Relaxed structures: Pa-3 PdSb2(100) on R-3m YOF(0001)

3 cells of PdSb2(100) on 10 of YOF(0001), with [010] along [10-10]; the film is strained by +1.0% and −2.8% in the plane and +1.1% along its normal. The learned potential PET-MAD placed the film on the substrate, for up to three pairs of terminations. DFT then relaxed up to 6 Å on each side of the interface, with the rest of the substrate held and the rest of the film rigid, and the same atoms of each slab alone.

The interface (60 F, 60 O, 24 Pd, 48 Sb and 60 Y atoms), relaxed in r2SCAN+rVV10:
252
Lattice="0 6.5576 0 -18.9302 0 0 0 0 44.8" pbc="T T F"
F -17.035 1.097 6.759
F -13.249 1.097 6.759
F -9.463 1.097 6.759
F -5.676 1.097 6.759
F -1.891 1.097 6.759
F -18.928 4.375 6.759
F -15.142 4.375 6.759
F -11.356 4.375 6.759
F -7.569 4.375 6.759
F -3.784 4.375 6.759
Y -15.144 2.186 7.822
Y -11.358 2.186 7.822
Y -7.572 2.186 7.822
Y -3.786 2.186 7.822
Y 0 2.186 7.822
Y -17.037 5.464 7.822
Y -13.251 5.464 7.822
Y -9.465 5.464 7.822
Y -5.679 5.464 7.822
Y -1.893 5.464 7.822
O -15.143 0 8.393
O -11.357 0 8.393
O -7.571 0 8.393
O -3.784 0 8.393
O 0.001 0 8.393
O -17.036 3.279 8.393
O -13.25 3.279 8.393
O -9.464 3.279 8.393
O -5.678 3.279 8.393
O -1.891 3.279 8.393
O -15.144 2.186 10.078
O -11.358 2.186 10.078
O -7.572 2.186 10.078
O -3.785 2.186 10.078
O 0.001 2.186 10.078
O -17.037 5.465 10.078
O -13.251 5.465 10.078
O -9.464 5.465 10.078
O -5.678 5.465 10.078
O -1.893 5.465 10.078
Y -15.145 0.001 10.64
Y -11.359 0.001 10.64
Y -7.573 0.001 10.64
Y -3.787 0.001 10.64
Y -0.001 0.001 10.64
Y -17.038 3.279 10.64
Y -13.252 3.279 10.64
Y -9.466 3.279 10.64
Y -5.68 3.279 10.64
Y -1.894 3.279 10.64
F -17.037 1.093 11.699
F -13.251 1.093 11.699
F -9.465 1.093 11.699
F -5.679 1.093 11.699
F -1.893 1.093 11.699
F -15.144 4.372 11.699
F -11.358 4.372 11.699
F -7.572 4.372 11.699
F -3.786 4.372 11.699
F 0 4.372 11.699
F -15.144 0 13.056
F -11.358 0 13.056
F -7.572 0 13.056
F -3.786 0 13.056
F 0 0 13.056
F -17.037 3.279 13.056
F -13.251 3.279 13.056
F -9.465 3.279 13.056
F -5.679 3.279 13.056
F -1.893 3.279 13.056
Y -17.037 1.093 14.102
Y -13.251 1.093 14.102
Y -9.465 1.093 14.102
Y -5.679 1.093 14.102
Y -1.893 1.093 14.102
Y -15.144 4.372 14.102
Y -11.358 4.372 14.102
Y -7.572 4.372 14.102
Y -3.786 4.372 14.102
Y 0 4.372 14.102
O -15.144 2.186 14.658
O -11.358 2.186 14.658
O -7.572 2.186 14.658
O -3.786 2.186 14.658
O 0 2.186 14.658
O -17.037 5.465 14.658
O -13.251 5.465 14.658
O -9.465 5.465 14.658
O -5.679 5.465 14.658
O -1.893 5.465 14.658
O -17.037 1.093 16.375
O -13.251 1.093 16.375
O -9.465 1.093 16.375
O -5.679 1.093 16.375
O -1.893 1.093 16.375
O -15.144 4.372 16.375
O -11.358 4.372 16.375
O -7.572 4.372 16.375
O -3.786 4.372 16.375
O 0 4.372 16.375
Y -15.144 2.186 16.93
Y -11.358 2.186 16.93
Y -7.572 2.186 16.93
Y -3.786 2.186 16.93
Y 0 2.186 16.93
Y -17.037 5.465 16.93
Y -13.251 5.465 16.93
Y -9.465 5.465 16.93
Y -5.679 5.465 16.93
Y -1.893 5.465 16.93
F -15.144 0 17.977
F -11.358 0 17.977
F -7.572 0 17.977
F -3.786 0 17.977
F 0 0 17.977
F -17.037 3.279 17.977
F -13.251 3.279 17.977
F -9.465 3.279 17.977
F -5.679 3.279 17.977
F -1.893 3.279 17.977
F -18.928 2.186 19.34
F -15.147 2.186 19.339
F -11.357 2.186 19.34
F -7.571 2.187 19.337
F -3.788 2.183 19.339
F -17.037 5.463 19.337
F -13.254 5.463 19.338
F -9.462 5.465 19.339
F -5.681 5.462 19.335
F -1.891 5.463 19.341
Y -18.925 0 20.392
Y -11.355 0.007 20.382
Y -3.792 0.002 20.385
Y -17.034 3.271 20.387
Y -13.256 3.28 20.379
Y -9.461 3.28 20.382
Y -5.685 3.27 20.379
Y -1.89 3.281 20.375
Y -15.149 6.554 20.391
Y -7.572 6.555 20.393
O -13.257 1.09 20.941
O -9.456 1.096 20.946
O -5.686 1.084 20.948
O -1.892 1.091 20.943
O -18.922 4.374 20.947
O -11.358 4.376 20.939
O -3.794 4.371 20.938
O -17.037 1.087 20.954
O -15.149 4.372 20.95
O -7.568 4.373 20.95
O -15.149 0.001 22.648
O -11.349 0.025 22.622
O -3.793 0.01 22.635
O -17.035 3.256 22.634
O -13.258 3.272 22.615
O -9.457 3.278 22.624
O -5.686 3.254 22.622
O -1.891 3.283 22.607
O -18.926 0.007 22.65
O -7.576 6.554 22.659
Y -17.033 1.091 23.222
Y -13.251 1.101 23.188
Y -9.467 1.108 23.2
Y -5.68 1.09 23.214
Y -1.897 1.111 23.185
Y -18.924 4.362 23.191
Y -15.142 4.359 23.202
Y -11.363 4.375 23.177
Y -7.567 4.356 23.202
Y -3.794 4.36 23.171
F -11.362 2.241 24.24
F -17.035 5.404 24.239
F -9.516 5.445 24.239
F -5.665 5.399 24.221
F -13.208 5.459 24.183
F -1.911 5.457 24.201
F -15.126 2.194 24.28
F -7.581 2.196 24.284
F -3.756 2.225 24.25
F -0.04 2.221 24.264
Sb -11.609 0.337 26.91
Sb -17.921 0.351 26.896
Sb -5.308 0.367 26.917
Sb -14.771 5.576 26.92
Sb -8.404 5.621 26.952
Sb -2.105 5.595 27.063
Pd -15.697 1.307 27.835
Pd -9.388 1.331 27.819
Pd -18.801 4.615 27.839
Pd -3.075 1.32 27.863
Pd -12.539 4.626 27.852
Pd -6.206 4.628 27.864
Sb -13.298 2.161 28.316
Sb -6.993 2.175 28.341
Sb -0.663 2.172 28.321
Sb -10.137 3.788 28.31
Sb -16.432 3.768 28.352
Sb -3.841 3.752 28.364
Sb -16.975 0.47 30.013
Sb -10.672 0.467 30.003
Sb -4.366 0.466 30.03
Sb -13.821 5.499 30.02
Sb -7.516 5.514 30.024
Sb -1.202 5.521 30.036
Pd -12.997 1.366 30.852
Pd -6.69 1.371 30.866
Pd -0.37 1.376 30.86
Pd -16.146 4.602 30.866
Pd -9.841 4.601 30.852
Pd -3.533 4.597 30.875
Sb -15.409 2.171 31.666
Sb -9.107 2.172 31.66
Sb -2.787 2.167 31.666
Sb -18.557 3.794 31.665
Sb -12.253 3.793 31.665
Sb -5.952 3.795 31.669
Sb -18.561 0.504 33.273
Sb -12.251 0.504 33.273
Sb -5.941 0.504 33.273
Sb -15.402 5.469 33.278
Sb -9.091 5.469 33.278
Sb -2.781 5.469 33.278
Pd -16.149 1.326 34.101
Pd -9.839 1.326 34.101
Pd -3.529 1.326 34.101
Pd -12.991 4.648 34.104
Pd -6.681 4.648 34.104
Pd -0.371 4.648 34.104
Sb -13.813 2.249 34.969
Sb -7.503 2.249 34.969
Sb -1.193 2.249 34.969
Sb -16.966 3.723 34.969
Sb -10.656 3.723 34.969
Sb -4.345 3.723 34.969
Sb -16.39 0.483 36.645
Sb -10.08 0.483 36.645
Sb -3.77 0.483 36.645
Sb -13.232 5.485 36.65
Sb -6.922 5.485 36.65
Sb -0.612 5.485 36.65
Pd -18.788 1.396 37.089
Pd -12.478 1.396 37.089
Pd -6.168 1.396 37.089
Pd -15.631 4.574 37.091
Pd -9.321 4.574 37.091
Pd -3.011 4.574 37.091
Sb -14.719 2.313 38.119
Sb -8.409 2.313 38.119
Sb -2.099 2.313 38.119
Sb -17.872 3.654 38.122
Sb -11.562 3.654 38.122
Sb -5.252 3.654 38.122

The strained slab of Pa-3 PdSb2(100) alone (24 Pd and 48 Sb atoms), relaxed in r2SCAN+rVV10:
72
Lattice="0 6.5576 0 -18.9302 0 0 0 0 25.6" pbc="T T F"
Sb -17.812 0.348 7.219
Sb -11.501 0.348 7.217
Sb -5.19 0.348 7.218
Sb -14.657 5.605 7.218
Sb -8.347 5.605 7.217
Sb -2.037 5.605 7.22
Pd -15.596 1.315 8.19
Pd -9.286 1.314 8.189
Pd -2.976 1.315 8.191
Pd -18.751 4.639 8.191
Pd -12.441 4.639 8.19
Pd -6.131 4.639 8.189
Sb -13.189 2.165 8.652
Sb -6.879 2.165 8.652
Sb -0.57 2.165 8.653
Sb -16.344 3.788 8.653
Sb -10.034 3.788 8.653
Sb -3.725 3.788 8.655
Sb -16.897 0.459 10.343
Sb -10.587 0.46 10.343
Sb -4.277 0.458 10.345
Sb -13.742 5.493 10.344
Sb -7.433 5.494 10.343
Sb -1.121 5.492 10.346
Pd -12.914 1.359 11.183
Pd -6.604 1.36 11.183
Pd -0.293 1.359 11.183
Pd -16.067 4.594 11.185
Pd -9.758 4.593 11.185
Pd -3.446 4.593 11.184
Sb -15.328 2.164 11.992
Sb -9.018 2.164 11.992
Sb -2.708 2.166 11.991
Sb -18.481 3.787 11.994
Sb -12.172 3.788 11.993
Sb -5.862 3.789 11.992
Sb -18.478 0.492 13.6
Sb -12.168 0.492 13.6
Sb -5.858 0.492 13.6
Sb -15.319 5.458 13.605
Sb -9.009 5.458 13.605
Sb -2.699 5.458 13.605
Pd -16.066 1.314 14.428
Pd -9.756 1.314 14.428
Pd -3.446 1.314 14.428
Pd -12.909 4.636 14.431
Pd -6.598 4.636 14.431
Pd -0.288 4.636 14.431
Sb -13.73 2.238 15.297
Sb -7.42 2.238 15.297
Sb -1.11 2.238 15.297
Sb -16.883 3.712 15.296
Sb -10.573 3.712 15.296
Sb -4.263 3.712 15.296
Sb -16.307 0.472 16.972
Sb -9.997 0.472 16.972
Sb -3.687 0.472 16.972
Sb -13.149 5.474 16.977
Sb -6.839 5.474 16.977
Sb -0.529 5.474 16.977
Pd -18.705 1.385 17.416
Pd -12.395 1.385 17.416
Pd -6.085 1.385 17.416
Pd -15.549 4.562 17.418
Pd -9.238 4.562 17.418
Pd -2.928 4.562 17.418
Sb -14.636 2.301 18.446
Sb -8.326 2.301 18.446
Sb -2.016 2.301 18.446
Sb -17.789 3.642 18.449
Sb -11.479 3.642 18.449
Sb -5.169 3.642 18.449
